Relaxed structures: Pnma GeS(001) on I-42d SiO2(001)

2 cells of GeS(001) on 3 of SiO2(001), with [010] along [110]; the film is strained by −1.5% and −4.1% in the plane and +3.4% along its normal. The learned potential PET-MAD placed the film on the substrate, for up to three pairs of terminations. DFT then relaxed up to 6 Å on each side of the interface, with the rest of the substrate held and the rest of the film rigid, and the same atoms of each slab alone.

The interface (40 Ge, 60 O, 40 S and 30 Si atoms), relaxed in r2SCAN+rVV10:
170
Lattice="4.8856 4.8856 0 -9.7713 4.8856 0 0 0 56" pbc="T T F"
O -2.706 3.161 7.327
O 2.179 3.161 7.327
O -2.706 8.046 7.327
Si -7.086 4.274 8.214
Si -2.2 4.274 8.214
Si 2.685 4.274 8.214
O -5.567 4.529 8.63
O -0.682 4.529 8.63
O 4.204 4.529 8.63
O -7.985 5.303 9.074
O -3.099 5.303 9.074
O 1.787 5.303 9.074
Si -9.439 5.085 9.753
Si -4.553 5.085 9.753
Si 0.332 5.085 9.753
O -0.258 1.563 10.369
O -5.143 6.449 10.369
O -0.258 6.449 10.369
O -4.333 3.999 10.928
O 0.553 3.999 10.928
O -4.333 8.884 10.928
Si -4.828 2.606 11.562
Si 0.057 2.606 11.562
Si -4.828 7.492 11.562
O -1.257 2.931 12.429
O -6.142 7.817 12.429
O -1.257 7.817 12.429
O -3.687 1.95 12.493
O 1.199 1.95 12.493
O -3.687 6.835 12.493
Si -2.443 2.443 13.395
Si 2.443 2.443 13.395
Si -2.443 7.329 13.395
O -1.916 1.221 14.307
O -2.97 3.664 14.307
O 1.916 3.664 14.307
O -6.801 6.107 14.307
O -1.916 6.107 14.307
O -2.97 8.55 14.307
Si -7.328 4.886 15.22
Si -2.443 4.886 15.22
Si 2.443 4.886 15.22
O -6.107 4.359 16.132
O -1.221 4.359 16.132
O 3.664 4.359 16.132
O -8.55 5.413 16.132
O -3.664 5.413 16.132
O 1.221 5.413 16.132
Si 0 0 17.044
Si -4.886 4.886 17.044
Si 0 4.886 17.044
O -0.527 1.221 17.956
O -4.358 3.664 17.956
O 0.527 3.664 17.956
O -5.413 6.107 17.956
O -0.527 6.107 17.956
O -4.359 8.55 17.956
Si -4.886 2.443 18.869
Si 0 2.443 18.869
Si -4.886 7.329 18.869
O -3.655 6.786 19.739
O 1.223 1.995 19.814
O -1.229 2.939 19.751
O -6.087 7.84 19.81
O -1.23 7.806 19.804
O -3.682 1.998 19.865
Si -2.43 2.543 20.735
Si 2.403 2.61 20.725
Si -2.551 7.493 20.671
O -3.126 8.89 21.266
O -2.749 3.929 21.487
O 1.957 3.953 21.495
O -1.978 1.451 21.831
O -7.016 6.405 21.851
O -2.308 6.497 21.908
Si -7.327 4.937 22.4
Si 2.612 4.94 22.6
Si -2.314 5.033 22.57
O -5.887 4.275 22.714
O 3.985 4.335 23.197
O -0.863 4.897 23.252
O -3.476 4.856 23.702
O -8.221 4.998 23.75
Si -4.85 4.011 23.91
O 1.627 5.127 23.851
O -4.593 2.424 23.994
Si 0.165 5.683 24.257
Si -4.667 9.151 24.367
O -4.322 7.64 24.774
Ge -2.686 6.873 25.212
O -0.222 5.4 25.784
Ge -5.56 4.996 25.969
S -0.493 0.351 26.151
S -7.036 6.735 26.32
S -3.69 5.665 26.992
S -6.468 3.339 27.114
Ge 0.423 6.486 27.226
Ge -1.998 3.79 27.665
Ge -5.584 8.132 27.777
Ge -8.407 5.385 27.868
S 2.493 4.53 28.902
S -0.935 5.522 28.95
S 0.028 2.191 28.998
S -3.41 3.142 29.415
Ge -5.01 4.806 29.809
Ge -2.647 7.219 29.776
Ge -1.413 1.094 30.585
Ge 1.086 3.594 30.632
S -6.106 3.372 31.366
S -7.077 6.813 31.387
S -4.634 9.259 31.372
S -3.624 5.854 31.464
Ge -1.975 4.155 31.987
Ge 0.468 6.598 31.987
Ge -8.084 5.38 33.022
Ge -5.641 7.823 33.022
S -3.417 3.16 33.607
S -0.975 5.603 33.607
S 0.02 2.171 33.683
S 2.463 4.614 33.683
Ge -5.087 4.832 34.261
Ge -2.644 7.275 34.261
Ge -1.417 1.166 35.302
Ge 1.025 3.609 35.302
S -6.085 3.387 35.88
S -3.643 5.83 35.88
S -7.078 6.821 35.959
S -4.635 9.264 35.959
Ge -1.975 4.155 36.544
Ge 0.468 6.598 36.544
Ge -8.084 5.38 37.579
Ge -5.641 7.823 37.579
S 0.02 2.171 38.24
S -3.417 3.16 38.164
S 2.463 4.614 38.24
S -0.975 5.603 38.164
Ge -5.087 4.832 38.818
Ge -2.644 7.275 38.818
Ge -1.417 1.166 39.859
Ge 1.025 3.609 39.859
S -6.085 3.387 40.437
S -3.643 5.83 40.437
S -7.078 6.821 40.516
S -4.635 9.264 40.516
Ge -1.975 4.155 41.101
Ge 0.468 6.598 41.101
Ge -8.084 5.38 42.136
Ge -5.641 7.823 42.136
S -3.417 3.16 42.722
S -0.975 5.603 42.722
S 0.025 2.162 42.844
S 2.468 4.605 42.844
Ge -5.07 4.815 43.475
Ge -2.627 7.258 43.475
Ge -1.437 1.182 44.458
Ge 1.006 3.625 44.458
S -6.055 3.358 45.089
S -3.612 5.8 45.089
S -7.087 6.831 45.184
S -4.644 9.274 45.184
Ge -1.931 4.12 45.722
Ge 0.512 6.563 45.722
Ge -8.065 5.367 46.786
Ge -5.622 7.81 46.786
S -0.021 2.212 47.337
S -3.42 3.167 47.329
S 2.422 4.655 47.337
S -0.977 5.61 47.329
Ge -1.949 1.7 48.637
Ge 0.494 4.143 48.637

The strained slab of Pnma GeS(001) alone (40 Ge and 40 S atoms), relaxed in r2SCAN+rVV10:
80
Lattice="4.8856 4.8856 0 -9.7713 4.8856 0 0 0 38.4" pbc="T T F"
Ge -5.55 5.32 7.681
Ge -3.107 7.763 7.679
S -7.043 6.811 8.918
S -4.599 9.252 8.918
S -6.097 3.423 9.007
S -3.653 5.867 9.007
Ge -1.914 4.124 9.515
Ge 0.529 6.567 9.515
Ge -7.999 5.323 10.54
Ge -5.556 7.766 10.541
S -3.354 3.122 11.115
S -0.912 5.565 11.115
S 0.098 2.11 11.164
S 2.54 4.553 11.164
Ge -5.058 4.823 11.821
Ge -2.615 7.266 11.822
Ge -1.354 1.119 12.786
Ge 1.089 3.562 12.786
S -6.033 3.355 13.428
S -3.59 5.798 13.428
S -7.031 6.795 13.539
S -4.589 9.238 13.538
Ge -1.933 4.135 14.127
Ge 0.51 6.578 14.127
Ge -8.042 5.361 15.162
Ge -5.599 7.804 15.162
S -3.375 3.14 15.747
S -0.932 5.583 15.747
S 0.063 2.151 15.823
S 2.506 4.594 15.823
Ge -5.044 4.813 16.401
Ge -2.602 7.255 16.401
Ge -1.375 1.147 17.442
Ge 1.068 3.59 17.442
S -6.043 3.368 18.02
S -3.6 5.811 18.02
S -7.035 6.802 18.099
S -4.593 9.245 18.099
Ge -1.933 4.135 18.684
Ge 0.51 6.578 18.684
Ge -8.042 5.361 19.719
Ge -5.599 7.804 19.719
S -3.375 3.14 20.305
S -0.932 5.583 20.305
S 0.063 2.151 20.38
S 2.506 4.594 20.38
Ge -5.044 4.813 20.958
Ge -2.602 7.255 20.958
Ge -1.375 1.147 21.999
Ge 1.068 3.59 21.999
S -6.043 3.368 22.578
S -3.6 5.811 22.578
S -7.035 6.802 22.657
S -4.593 9.245 22.657
Ge -1.933 4.135 23.242
Ge 0.51 6.578 23.242
Ge -8.042 5.361 24.276
Ge -5.599 7.804 24.276
S -3.375 3.14 24.862
S -0.932 5.583 24.862
S 0.068 2.143 24.985
S 2.511 4.586 24.985
Ge -5.027 4.795 25.615
Ge -2.584 7.238 25.615
Ge -1.394 1.163 26.599
Ge 1.048 3.605 26.599
S -6.012 3.338 27.229
S -3.569 5.781 27.229
S -7.044 6.812 27.324
S -4.601 9.255 27.324
Ge -1.888 4.101 27.862
Ge 0.554 6.544 27.862
Ge -8.022 5.348 28.926
Ge -5.58 7.791 28.926
S 0.022 2.193 29.477
S -3.377 3.147 29.469
S 2.465 4.636 29.477
S -0.934 5.59 29.469
Ge -1.906 1.68 30.777
Ge 0.537 4.123 30.777
